Relaxed surfaces of KGaSe2 (I-4m2)

Miller indices refer to the conventional cell with roughly a = 3.9 Å, c = 13.1 Å. A slab's termination, or an adsorbate's site, needn't be the most stable one. Unless it was free, the lattice is the bulk crystal's, which may come from another functional.

A (114) slab (14 Ga, 14 K and 28 Se atoms), relaxed in r2SCAN+rVV10 with the first 26 atoms held:
56
Lattice="9.228 0 0 -3.22 10.4158 0 0 0 30.5549" pbc="T T F"
Ga -0.216 1.36 12.064
Ga -1.826 6.568 12.064
Se 6.697 2.07 12.223
Se 5.087 7.278 12.223
K 3.593 1.111 13.135
K 1.983 6.319 13.135
Se 0.489 0.151 14.047
Se -1.121 5.359 14.047
Ga 6.597 3.466 14.206
Ga 4.987 8.674 14.206
Se 4.282 4.177 14.365
Se 2.672 9.384 14.365
K 1.178 3.217 15.277
K -0.432 8.425 15.277
Se 7.302 2.257 16.19
Se 5.692 7.465 16.19
Ga 5.792 0.364 16.349
Ga 4.182 5.572 16.349
Se 3.477 1.075 16.507
Se 1.867 6.283 16.507
K 0.373 0.115 17.42
K -1.237 5.323 17.42
Se 4.887 4.364 18.332
Se 3.277 9.572 18.332
Ga 3.377 2.47 18.491
Ga 1.767 7.678 18.491
Se 0.708 3.746 7.758
Se -0.561 7.98 7.866
K 7.076 2.408 8.673
K 5.453 7.387 8.677
Ga 0.379 5.931 8.997
Se 3.626 1.133 9.393
Ga 1.505 2.366 9.508
Ga -0.769 9.422 9.726
Se 0.083 0.216 9.869
Se 2.484 6.439 9.868
Se 7.514 5.231 10.124
K 4.429 4.208 11.046
K 2.795 9.433 10.98
Se 1.286 3.193 11.778
Se -0.323 8.483 11.895
Se -0.547 8.416 18.654
Se 1.095 3.126 18.778
K 7.15 2.187 19.528
K 5.578 7.451 19.556
Se 2.437 6.525 20.435
Se 3.773 1.344 20.689
Se 7.516 5.134 20.678
Ga -0.73 9.449 20.824
Ga 1.393 2.337 21.05
Se 0.327 0.122 21.169
Ga 0.312 5.901 21.555
K 4.493 4.446 21.867
K 2.797 9.435 21.898
Se -0.11 8.121 22.684
Se 1.297 3.933 22.793
